Relaxed crystal structures

YRuSi2 (Cmcm), relaxed in r2SCAN:
{"group": "Cmcm", "cell": {"a": 4.147, "b": 16.381, "c": 4.152}, "sites": [["Y", "4c", 0, 0.105, 0.25], ["Ru", "4c", 0, 0.7485, 0.25], ["Si", "4c", 0, 0.3176, 0.25], ["Si", "4c", 0, 0.466, 0.25]]}

YTcSi2 (Cmcm), relaxed in r2SCAN:
{"group": "Cmcm", "cell": {"a": 4.131, "b": 16.818, "c": 4.137}, "sites": [["Y", "4c", 0, 0.1015, 0.25], ["Tc", "4c", 0, 0.7488, 0.25], ["Si", "4c", 0, 0.3224, 0.25], ["Si", "4c", 0, 0.4667, 0.25]]}

YTcSi2 (Cmcm), relaxed in r2SCAN:
{"group": "Cmcm", "cell": {"a": 4.233, "b": 16.909, "c": 4.087}, "sites": [["Y", "4c", 0, 0.1012, 0.25], ["Tc", "4c", 0, 0.3199, 0.25], ["Si", "4c", 0, 0.7526, 0.25], ["Si", "4c", 0, 0.4602, 0.25]]}

LaRuSi2 (Cmcm), relaxed in r2SCAN:
{"group": "Cmcm", "cell": {"a": 4.32, "b": 17.062, "c": 4.168}, "sites": [["La", "4c", 0, 0.1047, 0.25], ["Ru", "4c", 0, 0.7507, 0.25], ["Si", "4c", 0, 0.3128, 0.25], ["Si", "4c", 0, 0.4635, 0.25]]}

SrRuSi2 (Cmcm), relaxed in r2SCAN:
{"group": "Cmcm", "cell": {"a": 4.368, "b": 17.301, "c": 4.141}, "sites": [["Sr", "4c", 0, 0.1047, 0.25], ["Ru", "4c", 0, 0.7506, 0.25], ["Si", "4c", 0, 0.3115, 0.25], ["Si", "4c", 0, 0.463, 0.25]]}

La3Si (Cmcm), relaxed in r2SCAN:
{"group": "Cmcm", "cell": {"a": 4.757, "b": 27.248, "c": 3.917}, "sites": [["La", "4c", 0, 0.0589, 0.25], ["La", "4c", 0, 0.3534, 0.25], ["La", "4c", 0, 0.2128, 0.25], ["Si", "4c", 0, 0.4727, 0.25]]}

La2SiSb (Cmcm), relaxed in r2SCAN:
{"group": "Cmcm", "cell": {"a": 4.676, "b": 24.856, "c": 4.305}, "sites": [["La", "4c", 0, 0.0608, 0.25], ["La", "4c", 0, 0.3176, 0.25], ["Sb", "4c", 0, 0.1873, 0.25], ["Si", "4c", 0, 0.4688, 0.25]]}

LaCrSi2 (Cmcm), relaxed in r2SCAN:
{"group": "Cmcm", "cell": {"a": 4.288, "b": 17.66, "c": 4.175}, "sites": [["La", "4c", 0, 0.1001, 0.25], ["Cr", "4c", 0, 0.7506, 0.25], ["Si", "4c", 0, 0.3294, 0.25], ["Si", "4c", 0, 0.4664, 0.25]]}
